Relaxed structures from a DFT study of cyclo[CH2CH2CH2CH2CH] adsorbed on Al/Sc-terminated Al3Sc(111)

They can include metastable forms and reference structures, such as a clean host or a free molecule. Learned potentials proposed many of the starting structures, and made any amorphous part.

A slab (Al48C5H9Sc16), relaxed in rev-vdW-DF2 with the first 32 atoms held:
78
Lattice="11.5808 0 0 -5.7904 10.0292 0 0 0 25" pbc="T T F"
Sc 0 0 6
Al 2.895 0 6
Sc 5.79 0 6
Al 8.686 0 6
Al -1.448 2.507 6
Al 1.448 2.507 6
Al 4.343 2.507 6
Al 7.238 2.507 6
Sc -2.895 5.015 6
Al 0 5.015 6
Sc 2.895 5.015 6
Al 5.79 5.015 6
Al -4.343 7.522 6
Al -1.448 7.522 6
Al 1.448 7.522 6
Al 4.343 7.522 6
Al 1.448 0.836 8.364
Al 4.343 0.836 8.364
Al 7.238 0.836 8.364
Al 10.133 0.836 8.364
Sc 0 3.343 8.364
Al 2.895 3.343 8.364
Sc 5.79 3.343 8.364
Al 8.686 3.343 8.364
Al -1.448 5.85 8.364
Al 1.448 5.85 8.364
Al 4.343 5.85 8.364
Al 7.238 5.85 8.364
Sc -2.895 8.358 8.364
Al 0 8.358 8.364
Sc 2.895 8.358 8.364
Al 5.79 8.358 8.364
Sc 2.879 1.69 10.689
Sc 8.682 1.678 10.716
Al -2.912 6.707 10.74
Al 2.906 6.706 10.742
Sc 5.796 6.685 10.729
Al -0.013 1.716 10.767
Al 5.779 1.669 10.795
Al 7.197 4.149 10.767
Al -1.437 4.177 10.753
Al 1.409 4.168 10.761
Al 4.372 4.162 10.761
Sc -0.01 6.703 10.767
Al -4.34 9.191 10.753
Al -1.491 9.178 10.827
Al 1.454 9.201 10.769
Al 4.299 9.17 10.776
Sc 2.905 5.002 13.045
Sc 8.68 5.015 13.038
Al 2.803 0.036 13.116
Sc 11.561 0.001 13.054
Al 1.604 7.525 13.086
Al 4.351 2.526 13.186
Al 7.216 2.523 13.228
Al -0.029 4.967 13.2
Al 5.788 4.975 13.247
Al -4.293 7.541 13.228
Sc -0.028 9.954 13.223
Al 2.9 10.001 13.216
Al -1.449 2.522 13.254
Al 1.419 2.523 13.263
Al 4.371 7.513 13.274
Al -1.465 7.516 13.352
H 6.419 0.141 15.184
C -0.846 8.426 15.232
H 0.366 6.542 15.444
H -1.913 8.437 15.524
C -0.273 9.765 15.749
H 4.771 0.544 15.773
C -0.11 7.325 16.062
H 1.878 8.164 16.342
H -0.844 6.806 16.701
C 0.938 8.061 16.913
C 0.324 9.444 17.13
H 6.835 0.176 17.464
H 1.174 7.534 17.848
H -0.491 9.394 17.871

A slab (Al48C5H9Sc16), relaxed in rev-vdW-DF2 with the first 32 atoms held:
78
Lattice="11.5808 0 0 -5.7904 10.0292 0 0 0 25" pbc="T T F"
Sc 0 0 6
Al 2.895 0 6
Sc 5.79 0 6
Al 8.686 0 6
Al -1.448 2.507 6
Al 1.448 2.507 6
Al 4.343 2.507 6
Al 7.238 2.507 6
Sc -2.895 5.015 6
Al 0 5.015 6
Sc 2.895 5.015 6
Al 5.79 5.015 6
Al -4.343 7.522 6
Al -1.448 7.522 6
Al 1.448 7.522 6
Al 4.343 7.522 6
Al 1.448 0.836 8.364
Al 4.343 0.836 8.364
Al 7.238 0.836 8.364
Al 10.133 0.836 8.364
Sc 0 3.343 8.364
Al 2.895 3.343 8.364
Sc 5.79 3.343 8.364
Al 8.686 3.343 8.364
Al -1.448 5.85 8.364
Al 1.448 5.85 8.364
Al 4.343 5.85 8.364
Al 7.238 5.85 8.364
Sc -2.895 8.358 8.364
Al 0 8.358 8.364
Sc 2.895 8.358 8.364
Al 5.79 8.358 8.364
Sc 2.88 1.668 10.723
Sc 8.686 1.669 10.711
Al 4.343 4.165 10.739
Sc 0.02 6.694 10.691
Al -4.333 9.204 10.729
Al -0.014 1.726 10.77
Al 5.785 1.724 10.775
Al -1.453 4.195 10.797
Al 1.406 4.164 10.771
Al 7.231 4.164 10.768
Al -2.887 6.736 10.825
Al 2.902 6.726 10.772
Sc 5.808 6.689 10.766
Al -1.461 9.186 10.758
Al 1.484 9.184 10.759
Al 4.322 9.177 10.764
Sc 0 0.005 13.037
Sc 5.803 0.013 13.045
Al 5.696 4.883 13.087
Sc 2.872 5.011 13.052
Al -1.439 2.524 13.227
Al 7.215 2.507 13.226
Al -0.015 5.008 13.216
Sc 8.636 5.083 13.209
Al 4.334 7.543 13.25
Al -1.364 7.561 13.166
Al 1.48 7.551 13.243
Al -2.91 9.98 13.201
Al 2.895 10.016 13.247
Al 1.412 2.526 13.259
Al 4.322 2.492 13.264
Al -4.32 7.55 13.322
H -2.268 4.995 15.17
C 7.56 6.504 15.199
H 6.502 6.228 15.371
C 8.413 5.334 15.769
H -2.807 8.243 15.814
H 7.793 4.439 15.922
C -3.707 7.694 16.149
H -4.535 8.419 16.181
H -1.518 6.189 16.909
C -2.547 5.84 17.097
C -3.422 7.029 17.499
H -2.496 5.045 17.853
H 7.216 6.679 17.953
H -2.929 7.702 18.216

A slab (Al48C5H9Sc16), relaxed in rev-vdW-DF2 with the first 32 atoms held:
78
Lattice="11.5808 0 0 -5.7904 10.0292 0 0 0 25" pbc="T T F"
Sc 0 0 6
Al 2.895 0 6
Sc 5.79 0 6
Al 8.686 0 6
Al -1.448 2.507 6
Al 1.448 2.507 6
Al 4.343 2.507 6
Al 7.238 2.507 6
Sc -2.895 5.015 6
Al 0 5.015 6
Sc 2.895 5.015 6
Al 5.79 5.015 6
Al -4.343 7.522 6
Al -1.448 7.522 6
Al 1.448 7.522 6
Al 4.343 7.522 6
Al 1.448 0.836 8.364
Al 4.343 0.836 8.364
Al 7.238 0.836 8.364
Al 10.133 0.836 8.364
Sc 0 3.343 8.364
Al 2.895 3.343 8.364
Sc 5.79 3.343 8.364
Al 8.686 3.343 8.364
Al -1.448 5.85 8.364
Al 1.448 5.85 8.364
Al 4.343 5.85 8.364
Al 7.238 5.85 8.364
Sc -2.895 8.358 8.364
Al 0 8.358 8.364
Sc 2.895 8.358 8.364
Al 5.79 8.358 8.364
Al 0.011 1.69 10.744
Sc 2.882 1.668 10.726
Al 5.777 1.692 10.741
Al 1.435 4.18 10.748
Sc 0.01 6.71 10.694
Sc 5.789 6.693 10.719
Sc 8.696 1.697 10.78
Al -1.409 4.167 10.804
Al 4.38 4.158 10.77
Al 7.216 4.185 10.76
Al -2.891 6.701 10.793
Al 2.904 6.734 10.767
Al -4.314 9.167 10.763
Al -1.486 9.176 10.768
Al 1.48 9.191 10.761
Al 4.324 9.193 10.76
Sc 2.908 5.016 13.043
Sc -5.785 10.02 13.048
Sc -0.016 10.012 13.044
Al 7.082 2.511 13.089
Sc 8.706 4.949 13.134
Al 0.055 5.045 13.105
Al 1.403 2.517 13.207
Al -1.461 7.507 13.249
Al -2.903 9.983 13.246
Al 2.913 9.986 13.209
Al 4.318 2.508 13.257
Al 5.784 4.993 13.254
Al -4.315 7.519 13.259
Al 1.479 7.542 13.254
Al 4.338 7.521 13.259
Al -1.416 2.5 13.411
C 9.485 3.434 15.234
H 8.805 4.328 15.188
H 8.04 1.747 15.538
H -0.08 4.315 15.646
C 8.754 2.377 16.099
H 10.081 0.648 16.15
H 0.366 2.034 16.227
C -0.91 3.8 16.159
C 9.872 1.546 16.756
C -0.466 2.474 16.802
H 8.164 2.901 16.874
H -1.274 4.497 16.936
H 9.574 1.194 17.753
H -0.098 2.63 17.826

A slab (Al48C5H9Sc16), relaxed in rev-vdW-DF2 with the first 32 atoms held:
78
Lattice="11.5808 0 0 -5.7904 10.0292 0 0 0 25" pbc="T T F"
Sc 0 0 6
Al 2.895 0 6
Sc 5.79 0 6
Al 8.686 0 6
Al -1.448 2.507 6
Al 1.448 2.507 6
Al 4.343 2.507 6
Al 7.238 2.507 6
Sc -2.895 5.015 6
Al 0 5.015 6
Sc 2.895 5.015 6
Al 5.79 5.015 6
Al -4.343 7.522 6
Al -1.448 7.522 6
Al 1.448 7.522 6
Al 4.343 7.522 6
Al 1.448 0.836 8.364
Al 4.343 0.836 8.364
Al 7.238 0.836 8.364
Al 10.133 0.836 8.364
Sc 0 3.343 8.364
Al 2.895 3.343 8.364
Sc 5.79 3.343 8.364
Al 8.686 3.343 8.364
Al -1.448 5.85 8.364
Al 1.448 5.85 8.364
Al 4.343 5.85 8.364
Al 7.238 5.85 8.364
Sc -2.895 8.358 8.364
Al 0 8.358 8.364
Sc 2.895 8.358 8.364
Al 5.79 8.358 8.364
Sc 2.87 1.677 10.69
Al 7.212 4.186 10.736
Sc -0.009 6.683 10.711
Sc 5.794 6.686 10.721
Al 4.331 9.177 10.742
Al -0.013 1.712 10.771
Al 5.78 1.714 10.832
Sc 8.663 1.674 10.764
Al -1.439 4.165 10.758
Al 1.404 4.166 10.764
Al 4.35 4.175 10.753
Al -2.891 6.74 10.769
Al 2.892 6.739 10.775
Al -4.316 9.179 10.762
Al -1.45 9.205 10.805
Al 1.44 9.185 10.769
Sc -2.896 5.021 13.034
Sc 2.883 5.028 13.048
Al 4.274 2.567 13.122
Al 2.984 9.902 13.078
Sc -5.774 10.026 13.054
Al -1.438 2.542 13.238
Al 5.799 4.976 13.209
Al -4.311 7.542 13.247
Al -1.467 7.522 13.236
Al 1.475 7.52 13.194
Al -2.909 10.011 13.191
Sc 5.826 0.058 13.251
Al 1.421 2.523 13.257
Al 7.225 2.547 13.345
Al -0.016 4.998 13.251
Al 4.362 7.502 13.272
H 5.021 0.411 15.233
C 6.934 1.534 15.206
H 7.987 1.259 15.42
H 0.697 9.396 15.44
C 6.056 0.362 15.682
H 5.534 3.047 15.937
C 6.528 2.644 16.204
H 7.231 3.491 16.208
C 5.852 0.532 17.214
H 4.78 0.496 17.459
C 6.463 1.91 17.551
H 0.548 9.747 17.768
H 7.483 1.786 17.948
H 5.879 2.455 18.307

A slab (Al48C5H9Sc16), relaxed in rev-vdW-DF2 with the first 32 atoms held:
78
Lattice="11.5808 0 0 -5.7904 10.0292 0 0 0 25" pbc="T T F"
Sc 0 0 6
Al 2.895 0 6
Sc 5.79 0 6
Al 8.686 0 6
Al -1.448 2.507 6
Al 1.448 2.507 6
Al 4.343 2.507 6
Al 7.238 2.507 6
Sc -2.895 5.015 6
Al 0 5.015 6
Sc 2.895 5.015 6
Al 5.79 5.015 6
Al -4.343 7.522 6
Al -1.448 7.522 6
Al 1.448 7.522 6
Al 4.343 7.522 6
Al 1.448 0.836 8.364
Al 4.343 0.836 8.364
Al 7.238 0.836 8.364
Al 10.133 0.836 8.364
Sc 0 3.343 8.364
Al 2.895 3.343 8.364
Sc 5.79 3.343 8.364
Al 8.686 3.343 8.364
Al -1.448 5.85 8.364
Al 1.448 5.85 8.364
Al 4.343 5.85 8.364
Al 7.238 5.85 8.364
Sc -2.895 8.358 8.364
Al 0 8.358 8.364
Sc 2.895 8.358 8.364
Al 5.79 8.358 8.364
Sc 8.678 1.67 10.718
Al 1.424 4.183 10.737
Sc -0.004 6.701 10.727
Sc 5.775 6.666 10.695
Al -1.459 9.177 10.744
Al -0.016 1.687 10.76
Sc 2.879 1.654 10.777
Al 5.781 1.687 10.762
Al 7.2 4.148 10.767
Al -1.41 4.158 10.772
Al 4.362 4.154 10.759
Al -2.903 6.696 10.75
Al 2.891 6.731 10.767
Al -4.308 9.165 10.809
Al 1.484 9.183 10.764
Al 4.335 9.184 10.795
Sc 2.901 5.038 13.04
Sc 8.69 5.002 13.044
Sc 0.073 0.012 13.139
Al 1.363 2.647 13.079
Al 7.236 7.453 13.119
Sc 0.007 10.027 13.051
Al 4.387 2.511 13.214
Al -1.479 7.555 13.213
Al 1.484 7.551 13.244
Al -1.433 2.521 13.251
Al 7.236 2.509 13.26
Al -0.013 5.037 13.257
Al 5.787 4.976 13.254
Al 4.349 7.54 13.25
Al 2.912 10.007 13.26
Al -2.876 10.012 13.411
H 0.605 0.036 15.21
C 1.725 0.107 15.218
H 2.92 1.943 15.541
H -3.098 8.146 15.613
C 2.067 1.412 16.005
H 1.224 2.122 16.003
C -3.584 8.975 16.152
H -4.454 8.539 16.672
H -1.652 9.791 16.71
C -2.647 9.638 17.165
C 2.476 0.963 17.417
H 3.129 1.692 17.918
H 1.581 0.824 18.046
H -2.51 9.036 18.074
